Relaxed structures: P63/mcm Hf5Ge3(10-10) on Fm-3m CoSi2(111)

3 cells of Hf5Ge3(10-10) on 11 of CoSi2(111), with [1-213] along [2-31]; the film is strained by +3.6% and −1.1% in the plane and −1.1% along its normal. The learned potential PET-MAD placed the film on the substrate, for up to three pairs of terminations. DFT then relaxed up to 6 Å on each side of the interface, with the rest of the substrate held and the rest of the film rigid, and the same atoms of each slab alone.

The interface (44 Co, 36 Ge, 60 Hf and 88 Si atoms), relaxed in r2SCAN+rVV10:
228
Lattice="-1.8766 9.7513 0 -13.1365 -3.2504 0 0 0 38.4" pbc="T T F"
Si -13.142 -1.083 7.175
Si -9.389 -1.083 7.175
Si -5.635 -1.082 7.175
Si -11.265 2.168 7.175
Si -7.512 2.168 7.175
Si -3.759 2.168 7.175
Si -13.142 5.418 7.175
Si -9.389 5.418 7.175
Si -5.635 5.418 7.175
Si -1.882 5.418 7.175
Si -3.759 8.669 7.175
Co -11.264 -0.002 7.792
Co -7.511 -0.002 7.792
Co -3.757 -0.002 7.792
Co -0.004 -0.002 7.792
Co -13.141 3.249 7.792
Co -9.387 3.248 7.792
Co -5.634 3.248 7.792
Co -1.881 3.248 7.792
Co -11.264 6.499 7.792
Co -7.511 6.499 7.792
Co -3.757 6.499 7.792
Si -11.264 -2.167 8.569
Si -13.14 1.083 8.569
Si -9.387 1.083 8.569
Si -5.634 1.083 8.569
Si -1.881 1.083 8.569
Si -11.264 4.333 8.569
Si -7.51 4.334 8.569
Si -3.757 4.333 8.569
Si -9.387 7.584 8.569
Si -5.634 7.584 8.569
Si -1.881 7.584 8.569
Si -11.263 0.002 10.093
Si -7.509 0.001 10.093
Si -3.756 0.002 10.093
Si -0.003 0.001 10.093
Si -13.139 3.252 10.093
Si -9.386 3.252 10.093
Si -5.633 3.252 10.093
Si -1.88 3.252 10.093
Si -11.263 6.502 10.093
Si -7.509 6.502 10.093
Si -3.756 6.502 10.093
Co -11.266 -2.167 10.865
Co -13.143 1.084 10.865
Co -9.39 1.084 10.865
Co -5.636 1.084 10.865
Co -1.883 1.084 10.865
Co -11.266 4.334 10.865
Co -7.513 4.334 10.865
Co -3.76 4.334 10.865
Co -9.39 7.585 10.865
Co -5.636 7.585 10.865
Co -1.883 7.585 10.865
Si -13.14 -1.083 11.632
Si -9.387 -1.083 11.632
Si -5.633 -1.083 11.632
Si -11.263 2.168 11.632
Si -7.51 2.168 11.632
Si -3.757 2.168 11.632
Si -13.14 5.418 11.632
Si -9.387 5.418 11.632
Si -5.633 5.418 11.632
Si -1.88 5.418 11.632
Si -3.757 8.669 11.632
Si -11.236 -2.192 13.172
Si -13.121 1.081 13.168
Si -9.376 1.066 13.175
Si -5.618 1.098 13.165
Si -1.874 1.096 13.163
Si -11.233 4.307 13.166
Si -7.491 4.327 13.164
Si -3.746 4.345 13.167
Si -9.37 7.581 13.16
Si -5.618 7.587 13.163
Si -1.869 7.579 13.167
Co -13.118 -1.087 13.922
Co -5.625 -1.07 13.908
Co -7.498 2.16 13.923
Co -3.746 2.199 13.937
Co -13.105 5.372 13.921
Co -9.361 5.414 13.907
Co -5.622 5.417 13.931
Co -1.868 5.414 13.93
Co -3.738 8.688 13.925
Co -9.355 -1.104 13.953
Co -11.246 2.152 13.969
Si -11.227 -0.023 14.693
Si -7.491 0.013 14.704
Si -3.749 0.023 14.653
Si -13.124 3.216 14.74
Si -9.357 3.247 14.704
Si -5.637 3.266 14.715
Si -1.849 3.253 14.692
Si -14.965 6.488 14.668
Si -11.236 6.471 14.697
Si -7.495 6.527 14.67
Si -3.746 6.516 14.669
Si -13.066 -1.103 16.17
Si -9.332 -1.135 16.217
Si -5.617 -1.022 16.168
Si -11.233 2.125 16.238
Si -7.484 2.17 16.187
Si -3.783 2.221 16.198
Si -13.081 5.333 16.175
Si -9.34 5.402 16.153
Si -1.881 5.429 16.187
Si -5.655 5.453 16.198
Si -3.726 8.689 16.172
Co -11.2 -0.083 17.026
Co -3.765 0.076 16.973
Co -9.311 3.28 17.033
Co -1.852 3.255 17.004
Co -11.216 6.375 17.02
Co -14.865 6.481 16.973
Co -7.535 6.576 16.971
Co -3.782 6.551 16.985
Co -7.449 0.053 17.061
Co -13.186 3.168 17.139
Co -5.677 3.262 17.09
Si -1.798 1.043 17.417
Si -3.751 4.424 17.535
Si -13.056 0.958 17.632
Si -9.373 1.033 17.636
Si -11.259 4.174 17.637
Si -9.38 7.637 17.591
Si -1.972 7.609 17.62
Si -5.633 7.678 17.579
Si -11.105 -2.227 17.697
Si -7.468 4.5 17.677
Si -5.61 1.105 17.837
Hf -13.186 -1.579 19.288
Hf -13.174 5.098 19.275
Hf -9.687 5.622 19.283
Hf -8.046 2.54 19.368
Hf -3.225 0.488 19.516
Hf -4.957 3.445 19.588
Hf -2.459 5.775 19.611
Hf -7.463 7.966 19.615
Hf -8.117 -0.597 19.783
Hf -10.716 0.398 19.863
Hf -4.907 6.877 19.967
Hf -13.102 1.648 20.121
Ge -10.229 -2.357 20.343
Ge -10.832 3.235 20.262
Ge -7.102 5.113 20.325
Ge -2.776 8.697 20.272
Ge -5.898 0.976 20.44
Ge -2.206 3.034 20.42
Ge -3.798 -0.878 21.846
Ge -12.481 -0.514 21.834
Ge -8.814 1.33 21.818
Ge -13.85 3.629 21.787
Ge -9.344 7.07 21.76
Ge -4.276 4.902 21.859
Hf -11.55 5.285 22.109
Hf -14.053 6.429 22.14
Hf -1.556 0.958 22.189
Hf -4.048 2.019 22.24
Hf -6.557 3.08 22.207
Hf -9.041 4.194 22.153
Hf -9.735 -1.057 22.816
Hf -6.516 -0.323 22.831
Hf -11.512 1.893 22.819
Hf -1.589 4.41 22.85
Hf -6.612 6.49 22.797
Hf -3.38 7.321 22.799
Hf -12.652 -1.028 24.466
Hf -3.572 -0.322 24.466
Ge -5.667 1.727 24.466
Hf -8.576 1.845 24.466
Ge -2.426 2.34 24.466
Ge -10.672 3.893 24.466
Hf -13.581 4.012 24.466
Hf -4.519 4.389 24.466
Ge -7.43 4.507 24.466
Hf -9.524 6.556 24.466
Ge -12.435 6.673 24.466
Ge -2.54 9.311 24.466
Hf -9.738 -1.079 26.155
Hf -6.484 -0.274 26.155
Hf -11.488 1.893 26.155
Hf -1.606 4.338 26.155
Hf -6.61 6.505 26.155
Hf -3.356 7.31 26.155
Hf -4.045 2.034 26.743
Hf -9.05 4.201 26.743
Hf -14.054 6.368 26.743
Hf -1.543 0.952 26.756
Hf -6.548 3.119 26.756
Hf -11.552 5.286 26.756
Ge -3.751 -0.819 27.112
Ge -12.469 -0.534 27.114
Ge -8.755 1.348 27.112
Ge -13.76 3.515 27.112
Ge -4.337 4.883 27.114
Ge -9.341 7.05 27.114
Ge -10.321 -2.45 28.629
Ge -5.899 1.094 28.625
Ge -2.189 2.968 28.629
Ge -10.903 3.261 28.625
Ge -7.193 5.134 28.629
Ge -2.771 8.679 28.625
Hf -8.111 -0.677 28.986
Hf -10.613 0.407 28.991
Hf -13.115 1.49 28.986
Hf -2.481 5.825 28.991
Hf -4.983 6.908 28.986
Hf -7.485 7.992 28.991
Hf -13.055 -1.921 29.614
Hf -3.169 0.566 29.616
Hf -8.173 2.733 29.616
Hf -4.923 3.496 29.614
Hf -13.177 4.9 29.616
Hf -9.927 5.663 29.614
Hf -10.064 -1.832 31.209
Hf -6.156 0.481 31.204
Hf -11.16 2.648 31.204
Hf -1.932 3.585 31.209
Hf -6.936 5.752 31.209
Hf -3.028 8.066 31.204
Ge -12.241 0.03 31.289
Ge -8.982 0.781 31.282
Ge -13.987 2.948 31.282
Ge -4.108 5.447 31.289
Ge -9.113 7.614 31.289
Ge -5.854 8.365 31.282

The strained slab of P63/mcm Hf5Ge3(10-10) alone (36 Ge and 60 Hf atoms), relaxed in r2SCAN+rVV10:
96
Lattice="-1.8766 9.7513 0 -13.1365 -3.2504 0 0 0 25.6" pbc="T T F"
Hf -12.998 -1.795 6.984
Hf -3.211 0.423 6.984
Hf -8.216 2.59 6.984
Hf -4.866 3.623 6.984
Hf -13.22 4.757 6.984
Hf -9.871 5.79 6.984
Ge -10.31 -2.444 7.127
Ge -5.9 1.073 7.127
Ge -2.178 2.973 7.129
Ge -10.904 3.24 7.127
Ge -7.183 5.14 7.128
Ge -2.772 8.657 7.127
Hf -8.105 -0.686 7.383
Hf -10.607 0.398 7.353
Hf -13.109 1.481 7.383
Hf -2.475 5.815 7.353
Hf -4.977 6.899 7.383
Hf -7.479 7.982 7.353
Ge -3.772 -0.875 9.281
Ge -12.437 -0.496 9.281
Ge -8.777 1.292 9.281
Ge -13.781 3.459 9.281
Ge -4.305 4.922 9.281
Ge -9.31 7.089 9.281
Hf -1.537 0.94 9.496
Hf -4.039 2.023 9.485
Hf -6.541 3.107 9.496
Hf -9.043 4.19 9.485
Hf -11.545 5.274 9.496
Hf -14.048 6.357 9.485
Hf -9.755 -1.155 10.086
Hf -6.455 -0.215 10.085
Hf -11.459 1.952 10.085
Hf -1.623 4.262 10.086
Hf -6.627 6.429 10.086
Hf -3.327 7.369 10.085
Hf -12.645 -1.038 11.853
Hf -3.565 -0.332 11.852
Ge -5.66 1.716 11.852
Hf -8.569 1.835 11.852
Ge -2.419 2.329 11.852
Ge -10.665 3.883 11.852
Hf -13.573 4.002 11.852
Hf -4.513 4.379 11.853
Ge -7.423 4.496 11.852
Hf -9.517 6.546 11.853
Ge -12.428 6.663 11.852
Ge -2.533 9.301 11.852
Hf -9.731 -1.089 13.541
Hf -6.477 -0.284 13.542
Hf -11.481 1.883 13.542
Hf -1.599 4.328 13.541
Hf -6.603 6.495 13.541
Hf -3.349 7.3 13.542
Hf -1.536 0.942 14.142
Hf -4.038 2.024 14.129
Hf -6.541 3.109 14.142
Hf -9.043 4.191 14.129
Hf -11.545 5.275 14.142
Hf -14.047 6.358 14.129
Ge -3.744 -0.83 14.499
Ge -12.462 -0.544 14.501
Ge -8.748 1.337 14.499
Ge -13.753 3.504 14.499
Ge -4.33 4.873 14.501
Ge -9.334 7.04 14.501
Ge -10.314 -2.46 16.015
Ge -5.892 1.084 16.012
Ge -2.182 2.957 16.015
Ge -10.896 3.251 16.012
Ge -7.186 5.124 16.015
Ge -2.764 8.669 16.012
Hf -8.104 -0.687 16.373
Hf -10.606 0.397 16.377
Hf -13.108 1.48 16.373
Hf -2.473 5.814 16.377
Hf -4.976 6.898 16.373
Hf -7.478 7.981 16.377
Hf -13.048 -1.931 17.001
Hf -3.162 0.556 17.002
Hf -8.166 2.723 17.002
Hf -4.916 3.486 17.001
Hf -13.17 4.89 17.002
Hf -9.92 5.653 17.001
Hf -10.057 -1.842 18.596
Hf -6.149 0.471 18.59
Hf -11.153 2.638 18.59
Hf -1.925 3.575 18.596
Hf -6.929 5.742 18.596
Hf -3.021 8.056 18.59
Ge -12.233 0.02 18.676
Ge -8.975 0.771 18.669
Ge -13.98 2.938 18.669
Ge -4.101 5.437 18.676
Ge -9.106 7.604 18.676
Ge -5.848 8.355 18.669

The interface (44 Co, 36 Ge, 60 Hf and 88 Si atoms), relaxed in r2SCAN+rVV10:
228
Lattice="-1.8766 9.7513 0 -13.1365 -3.2504 0 0 0 38.4" pbc="T T F"
Si -13.142 -1.083 7.068
Si -9.389 -1.083 7.068
Si -5.635 -1.082 7.068
Si -11.265 2.168 7.068
Si -7.512 2.168 7.068
Si -3.759 2.168 7.068
Si -13.142 5.418 7.068
Si -9.389 5.418 7.068
Si -5.635 5.418 7.068
Si -1.882 5.418 7.068
Si -3.759 8.669 7.068
Co -11.264 -0.002 7.685
Co -7.511 -0.002 7.685
Co -3.757 -0.002 7.685
Co -0.004 -0.002 7.685
Co -13.141 3.249 7.685
Co -9.387 3.248 7.685
Co -5.634 3.248 7.685
Co -1.881 3.248 7.685
Co -11.264 6.499 7.685
Co -7.511 6.499 7.685
Co -3.757 6.499 7.685
Si -11.264 -2.167 8.462
Si -13.14 1.083 8.462
Si -9.387 1.083 8.462
Si -5.634 1.083 8.462
Si -1.881 1.083 8.462
Si -11.264 4.333 8.462
Si -7.51 4.334 8.462
Si -3.757 4.333 8.462
Si -9.387 7.584 8.462
Si -5.634 7.584 8.462
Si -1.881 7.584 8.462
Si -11.263 0.002 9.985
Si -7.509 0.001 9.985
Si -3.756 0.002 9.985
Si -0.003 0.001 9.985
Si -13.139 3.252 9.985
Si -9.386 3.252 9.985
Si -5.633 3.252 9.985
Si -1.88 3.252 9.985
Si -11.263 6.502 9.985
Si -7.509 6.502 9.985
Si -3.756 6.502 9.985
Co -11.266 -2.167 10.758
Co -13.143 1.084 10.758
Co -9.39 1.084 10.758
Co -5.636 1.084 10.758
Co -1.883 1.084 10.758
Co -11.266 4.334 10.758
Co -7.513 4.334 10.758
Co -3.76 4.334 10.758
Co -9.39 7.585 10.758
Co -5.636 7.585 10.758
Co -1.883 7.585 10.758
Si -13.14 -1.083 11.525
Si -9.387 -1.083 11.525
Si -5.633 -1.083 11.525
Si -11.263 2.168 11.525
Si -7.51 2.168 11.525
Si -3.757 2.168 11.525
Si -13.14 5.418 11.525
Si -9.387 5.418 11.525
Si -5.633 5.418 11.525
Si -1.88 5.418 11.525
Si -3.757 8.669 11.525
Si -9.397 1.072 13.042
Si -5.601 1.077 13.044
Si -1.859 1.079 13.036
Si -7.501 4.323 13.044
Si -9.366 7.574 13.042
Si -1.872 7.569 13.049
Si -11.256 -2.177 13.054
Si -13.161 1.06 13.068
Si -11.276 4.351 13.062
Si -3.749 4.383 13.058
Si -5.604 7.613 13.06
Co -9.35 -1.094 13.812
Co -5.63 -1.088 13.836
Co -7.501 2.125 13.785
Co -11.284 2.176 13.796
Co -3.709 2.212 13.773
Co -9.355 5.428 13.817
Co -5.643 5.46 13.811
Co -13.153 -1.121 13.921
Co -13.165 5.412 13.91
Co -1.879 5.43 13.896
Co -3.715 8.677 13.868
Si -11.244 0.005 14.511
Si -3.735 0.044 14.5
Si -9.373 3.237 14.489
Si -5.628 3.264 14.469
Si -7.489 -0.013 14.602
Si -13.133 3.24 14.644
Si -1.869 3.276 14.639
Si -11.248 6.486 14.558
Si -7.501 6.525 14.63
Si -3.771 6.527 14.645
Si -1.874 9.731 14.606
Si -11.24 2.141 16.041
Si -7.488 2.071 16.032
Si -3.724 2.282 16.016
Si -9.291 -1.077 16.06
Si -5.632 -1.036 16.091
Si -9.32 5.384 16.054
Si -5.684 5.478 16.069
Si -13.199 -1.152 16.198
Si -13.195 5.358 16.205
Si -1.931 5.45 16.171
Si -3.713 8.72 16.153
Co -3.743 0.148 16.73
Co -9.342 3.197 16.736
Co -5.663 3.273 16.697
Co -11.169 -0.055 16.784
Co -11.264 6.469 16.846
Co -13.103 3.2 17.033
Co -3.859 6.564 17.013
Co -7.467 -0.032 17.086
Co -1.909 3.321 17.083
Co -7.496 6.507 17.146
Si -11.222 -2.148 17.31
Si -12.996 0.972 17.397
Si -7.487 4.168 17.404
Si -11.118 4.344 17.449
Si -9.461 7.46 17.449
Si -5.509 1.23 17.468
Si -3.992 4.356 17.524
Si -5.713 7.911 17.521
Si -9.442 1.168 17.602
Co -1.931 9.661 17.571
Si -2.007 1.083 17.684
Si -1.872 7.368 17.76
Hf -9.092 -0.97 19.254
Ge -6.966 0.964 19.324
Ge -2.937 2.867 19.319
Ge -11.945 3.226 19.356
Ge -8.043 5.255 19.377
Ge -3.514 8.559 19.354
Ge -11.419 -2.653 19.533
Hf -11.476 0.333 19.563
Hf -8.23 8.024 19.632
Hf -13.977 1.424 19.724
Hf -5.676 3.411 19.685
Hf -3.284 5.734 19.653
Hf -5.759 6.74 19.734
Hf -3.998 0.325 19.783
Hf -9.16 2.731 19.892
Hf -10.832 5.68 20.023
Hf -0.848 1.24 20.295
Hf -14.101 4.721 20.277
Ge -9.773 0.677 21.794
Ge -9.945 7.603 21.833
Ge -13.056 -0.009 21.925
Hf -6.899 0.515 21.917
Hf -11.899 2.674 21.922
Hf -2.826 3.318 21.935
Ge -4.929 5.296 21.883
Hf -3.784 8.083 21.926
Ge -6.649 8.281 21.89
Hf -10.918 -1.955 21.965
Hf -7.832 5.571 21.952
Ge -1.709 6.032 21.973
Hf -3.977 0.487 23.586
Hf -0.736 1.25 23.612
Hf -8.988 2.637 23.557
Hf -5.758 3.399 23.597
Hf -13.987 4.804 23.595
Hf -10.753 5.6 23.555
Hf -8.93 -0.764 24.19
Hf -11.433 0.319 24.18
Hf -13.935 1.403 24.19
Hf -3.301 5.736 24.18
Hf -5.803 6.82 24.19
Hf -8.305 7.903 24.18
Ge -11.141 -2.534 24.546
Ge -6.72 1.005 24.546
Ge -3.009 2.883 24.546
Ge -11.725 3.172 24.546
Ge -8.014 5.05 24.546
Ge -3.592 8.589 24.546
Ge -4.576 -0.908 26.055
Ge -13.289 -0.621 26.055
Ge -9.58 1.259 26.055
Ge -5.157 4.796 26.055
Ge -1.448 6.676 26.055
Ge -10.162 6.964 26.055
Hf -2.363 0.86 26.41
Hf -4.865 1.943 26.42
Hf -7.367 3.027 26.41
Hf -9.869 4.11 26.42
Hf -12.372 5.194 26.41
Hf -14.873 6.277 26.42
Hf -10.554 -1.156 27.015
Hf -7.309 -0.373 27.013
Hf -12.314 1.794 27.013
Hf -2.421 4.262 27.015
Hf -7.426 6.429 27.015
Hf -4.182 7.211 27.013
Hf -13.467 -1.104 28.695
Hf -4.393 -0.422 28.695
Ge -6.494 1.599 28.709
Hf -9.398 1.745 28.695
Ge -3.236 2.284 28.706
Ge -11.498 3.766 28.709
Hf -14.402 3.912 28.695
Hf -5.335 4.313 28.695
Ge -8.241 4.451 28.706
Hf -10.339 6.48 28.695
Ge -13.245 6.618 28.706
Ge -3.366 9.183 28.709
Hf -10.565 -1.179 30.441
Hf -7.304 -0.355 30.443
Hf -12.308 1.812 30.443
Hf -2.433 4.239 30.441
Hf -7.437 6.406 30.441
Hf -4.176 7.23 30.443
Hf -2.365 0.857 30.964
Hf -4.863 1.946 30.975
Hf -7.37 3.024 30.964
Hf -9.868 4.113 30.975
Hf -12.374 5.191 30.964
Hf -14.872 6.28 30.975
Ge -4.578 -0.899 31.381
Ge -13.289 -0.634 31.383
Ge -9.582 1.268 31.381
Ge -5.157 4.783 31.383
Ge -1.45 6.686 31.381
Ge -10.161 6.95 31.383

The strained slab of P63/mcm Hf5Ge3(10-10) alone (36 Ge and 60 Hf atoms), relaxed in r2SCAN+rVV10:
96
Lattice="-1.8766 9.7513 0 -13.1365 -3.2504 0 0 0 25.6" pbc="T T F"
Ge -11.132 -2.497 6.741
Ge -6.73 1.007 6.741
Ge -2.999 2.923 6.739
Ge -11.734 3.173 6.74
Ge -8.004 5.09 6.739
Ge -3.602 8.591 6.74
Hf -8.931 -0.745 7.143
Hf -11.433 0.338 7.145
Hf -13.935 1.423 7.142
Hf -3.301 5.756 7.144
Hf -5.803 6.84 7.143
Hf -8.305 7.924 7.146
Hf -3.98 0.522 7.691
Hf -0.742 1.242 7.685
Hf -8.986 2.688 7.688
Hf -5.747 3.412 7.682
Hf -13.991 4.849 7.682
Hf -10.753 5.577 7.686
Hf -10.945 -1.985 9.42
Ge -13.069 -0.013 9.396
Hf -6.917 0.497 9.419
Ge -9.798 0.691 9.396
Hf -11.922 2.665 9.419
Hf -2.813 3.43 9.419
Ge -4.937 5.404 9.396
Hf -7.817 5.597 9.419
Ge -1.666 6.108 9.396
Ge -9.941 7.571 9.396
Hf -3.789 8.081 9.419
Ge -6.67 8.275 9.397
Hf -3.982 0.501 11.095
Hf -0.745 1.259 11.093
Hf -8.986 2.668 11.094
Hf -5.749 3.425 11.092
Hf -13.99 4.835 11.093
Hf -10.753 5.593 11.093
Hf -8.931 -0.745 11.691
Hf -11.433 0.338 11.68
Hf -13.935 1.422 11.691
Hf -3.301 5.756 11.68
Hf -5.803 6.84 11.691
Hf -8.306 7.923 11.68
Ge -11.142 -2.515 12.046
Ge -6.721 1.024 12.046
Ge -3.01 2.903 12.046
Ge -11.725 3.191 12.046
Ge -8.014 5.07 12.046
Ge -3.593 8.609 12.046
Ge -4.576 -0.889 13.555
Ge -13.29 -0.601 13.555
Ge -9.581 1.278 13.555
Ge -5.158 4.816 13.555
Ge -1.448 6.696 13.555
Ge -10.162 6.983 13.555
Hf -2.364 0.88 13.91
Hf -4.865 1.963 13.92
Hf -7.368 3.046 13.91
Hf -9.87 4.13 13.92
Hf -12.372 5.214 13.91
Hf -14.874 6.297 13.92
Hf -10.554 -1.136 14.516
Hf -7.31 -0.353 14.513
Hf -12.314 1.814 14.513
Hf -2.422 4.281 14.516
Hf -7.426 6.448 14.516
Hf -4.182 7.231 14.513
Hf -13.467 -1.085 16.195
Hf -4.394 -0.402 16.195
Ge -6.494 1.618 16.209
Hf -9.398 1.765 16.195
Ge -3.237 2.304 16.207
Ge -11.498 3.785 16.209
Hf -14.403 3.932 16.195
Hf -5.335 4.333 16.195
Ge -8.241 4.471 16.207
Hf -10.34 6.5 16.195
Ge -13.246 6.638 16.207
Ge -3.366 9.203 16.209
Hf -10.566 -1.159 17.942
Hf -7.304 -0.335 17.943
Hf -12.309 1.832 17.943
Hf -2.434 4.258 17.942
Hf -7.438 6.425 17.942
Hf -4.177 7.249 17.943
Hf -2.366 0.876 18.464
Hf -4.864 1.966 18.476
Hf -7.37 3.043 18.464
Hf -9.868 4.133 18.476
Hf -12.375 5.21 18.464
Hf -14.873 6.3 18.476
Ge -4.578 -0.879 18.881
Ge -13.29 -0.615 18.884
Ge -9.583 1.288 18.881
Ge -5.158 4.803 18.884
Ge -1.451 6.705 18.881
Ge -10.162 6.97 18.884

The interface (44 Co, 36 Ge, 60 Hf and 88 Si atoms), relaxed in r2SCAN+rVV10:
228
Lattice="-1.8766 9.7513 0 -13.1365 -3.2504 0 0 0 38.4" pbc="T T F"
Si -13.142 -1.083 7.25
Si -9.389 -1.083 7.25
Si -5.635 -1.082 7.25
Si -11.265 2.168 7.25
Si -7.512 2.168 7.25
Si -3.759 2.168 7.25
Si -13.142 5.418 7.25
Si -9.389 5.418 7.25
Si -5.635 5.418 7.25
Si -1.882 5.418 7.25
Si -3.759 8.669 7.25
Co -11.264 -0.002 7.867
Co -7.511 -0.002 7.867
Co -3.757 -0.002 7.867
Co -0.004 -0.002 7.867
Co -13.141 3.249 7.867
Co -9.387 3.248 7.867
Co -5.634 3.248 7.867
Co -1.881 3.248 7.867
Co -11.264 6.499 7.867
Co -7.511 6.499 7.867
Co -3.757 6.499 7.867
Si -11.264 -2.167 8.643
Si -13.14 1.083 8.643
Si -9.387 1.083 8.643
Si -5.634 1.083 8.643
Si -1.881 1.083 8.643
Si -11.264 4.333 8.643
Si -7.51 4.334 8.643
Si -3.757 4.333 8.643
Si -9.387 7.584 8.643
Si -5.634 7.584 8.643
Si -1.881 7.584 8.643
Si -11.263 0.002 10.167
Si -7.509 0.001 10.167
Si -3.756 0.002 10.167
Si -0.003 0.001 10.167
Si -13.139 3.252 10.167
Si -9.386 3.252 10.167
Si -5.633 3.252 10.167
Si -1.88 3.252 10.167
Si -11.263 6.502 10.167
Si -7.509 6.502 10.167
Si -3.756 6.502 10.167
Co -11.266 -2.167 10.94
Co -13.143 1.084 10.94
Co -9.39 1.084 10.94
Co -5.636 1.084 10.94
Co -1.883 1.084 10.94
Co -11.266 4.334 10.94
Co -7.513 4.334 10.94
Co -3.76 4.334 10.94
Co -9.39 7.585 10.94
Co -5.636 7.585 10.94
Co -1.883 7.585 10.94
Si -13.14 -1.083 11.707
Si -9.387 -1.083 11.707
Si -5.633 -1.083 11.707
Si -11.263 2.168 11.707
Si -7.51 2.168 11.707
Si -3.757 2.168 11.707
Si -13.14 5.418 11.707
Si -9.387 5.418 11.707
Si -5.633 5.418 11.707
Si -1.88 5.418 11.707
Si -3.757 8.669 11.707
Si -11.264 -2.179 13.238
Si -13.109 1.099 13.239
Si -9.384 1.076 13.236
Si -5.613 1.071 13.237
Si -1.871 1.08 13.237
Si -11.251 4.327 13.231
Si -7.491 4.33 13.238
Si -3.723 4.337 13.238
Si -9.389 7.579 13.227
Si -5.63 7.569 13.228
Si -1.853 7.559 13.237
Co -13.139 -1.061 14.007
Co -9.384 -1.093 14.005
Co -5.633 -1.111 13.998
Co -7.496 2.146 13.982
Co -11.232 2.184 14.047
Co -3.737 2.184 14.024
Co -13.121 5.392 14.03
Co -9.388 5.427 13.988
Co -5.597 5.42 14.009
Co -3.742 8.632 13.977
Co -1.837 5.41 14.06
Si -13.133 -3.239 14.702
Si -3.746 -0.003 14.682
Si -11.252 -0.01 14.768
Si -7.506 -0.028 14.753
Si -13.113 3.251 14.824
Si -9.34 3.278 14.778
Si -5.629 3.258 14.752
Si -1.864 3.253 14.83
Si -11.27 6.51 14.794
Si -7.486 6.472 14.768
Si -3.714 6.477 14.795
Si -7.481 2.109 16.203
Si -9.41 5.506 16.22
Si -3.75 8.655 16.207
Si -5.695 -1.187 16.253
Si -13.095 -1.056 16.283
Si -9.399 -1.135 16.252
Si -11.21 2.146 16.274
Si -3.789 2.233 16.286
Si -5.561 5.375 16.269
Si -1.786 5.397 16.314
Si -13.141 5.477 16.287
Co -3.815 -0.06 16.947
Co -0.064 0.045 16.992
Co -7.538 -0.106 17.107
Co -11.191 0.011 17.096
Co -5.753 3.285 17.117
Co -7.511 6.344 17.144
Co -1.916 3.293 17.231
Co -9.096 3.452 17.167
Co -3.622 6.426 17.181
Co -11.284 6.527 17.176
Co -13.048 3.188 17.297
Si -5.645 1.051 17.525
Si -11.2 4.306 17.517
Si -5.565 7.519 17.474
Si -1.981 1.098 17.572
Si -9.323 1.215 17.579
Si -1.846 7.681 17.656
Si -13.079 0.875 17.867
Si -9.331 7.557 17.932
Si -11.427 -2.232 18.039
Si -3.884 4.181 18.06
Si -7.136 4.632 18.613
Hf -9.547 -0.792 19.241
Hf -1.794 5.398 19.338
Ge -3.674 0.335 19.391
Hf -9.816 5.367 19.359
Ge -6.838 -0.044 19.49
Ge -11.984 2.337 19.503
Ge -8.689 2.69 19.491
Ge -3.966 7.255 19.491
Hf -0.599 0.023 19.554
Ge -13.501 4.6 19.613
Hf -6.961 7.353 19.623
Hf -5.673 2.591 19.66
Hf -12.702 0.002 21.025
Hf -2.776 2.365 21.057
Hf -12.805 6.724 21.081
Hf -4.578 5.307 21.213
Hf -7.696 4.555 21.303
Hf -9.493 7.647 21.268
Hf -10.274 2.307 21.646
Hf -5.237 0.092 21.738
Hf -7.759 1.211 21.724
Hf -4.616 8.761 21.713
Hf -2.145 7.637 21.784
Hf -12.759 3.371 21.869
Ge -10 -0.544 22.022
Ge -1.81 4.791 22.042
Ge -0.518 0.807 22.11
Ge -10.525 5.151 22.094
Ge -5.509 2.904 22.246
Ge -6.796 7.011 22.243
Ge -3.376 1.053 23.616
Ge -12.085 1.314 23.615
Ge -13.419 5.422 23.635
Ge -3.995 6.753 23.645
Ge -7.099 -0.795 23.672
Ge -8.417 3.198 23.66
Hf -11.806 -1.502 23.978
Hf -1.166 2.82 23.961
Hf -3.651 3.914 24.012
Hf -6.174 4.965 24.046
Hf -8.689 6.077 24.045
Hf -11.19 7.164 23.983
Hf -9.369 0.788 24.599
Hf -6.117 1.595 24.599
Hf -11.122 3.762 24.599
Hf -1.237 6.206 24.599
Hf -6.242 8.373 24.599
Hf -2.99 9.179 24.599
Hf -7.278 -1.327 26.289
Ge -10.188 -1.21 26.288
Hf -12.282 0.839 26.289
Ge -0.293 1.427 26.288
Hf -3.202 1.546 26.288
Ge -5.298 3.594 26.288
Hf -8.207 3.713 26.288
Ge -2.056 4.207 26.288
Ge -10.302 5.761 26.288
Hf -13.211 5.88 26.288
Hf -4.15 6.257 26.289
Ge -7.061 6.374 26.288
Hf -9.383 0.753 28.015
Hf -6.105 1.628 28.013
Hf -11.109 3.795 28.013
Hf -1.251 6.17 28.015
Hf -6.255 8.337 28.015
Hf -2.977 9.213 28.013
Hf -11.808 -1.516 28.63
Hf -1.175 2.817 28.638
Hf -3.676 3.902 28.63
Hf -6.179 4.984 28.638
Hf -8.681 6.069 28.63
Hf -11.184 7.15 28.638
Ge -7.08 -0.795 28.864
Ge -3.404 1.012 28.864
Ge -12.085 1.372 28.864
Ge -8.408 3.179 28.864
Ge -13.413 5.346 28.864
Ge -3.953 6.789 28.864
Ge -9.962 -0.598 30.73
Ge -0.513 0.811 30.721
Ge -5.517 2.978 30.721
Ge -1.83 4.819 30.73
Ge -10.522 5.145 30.721
Ge -6.835 6.986 30.73
Hf -5.24 0.104 30.804
Hf -7.74 1.19 30.785
Hf -10.245 2.271 30.804
Hf -12.745 3.356 30.785
Hf -2.113 7.689 30.804
Hf -4.613 8.774 30.785
Hf -12.622 0.12 31.215
Hf -2.86 2.263 31.218
Hf -7.864 4.43 31.218
Hf -4.49 5.537 31.215
Hf -12.868 6.597 31.218
Hf -9.495 7.704 31.215
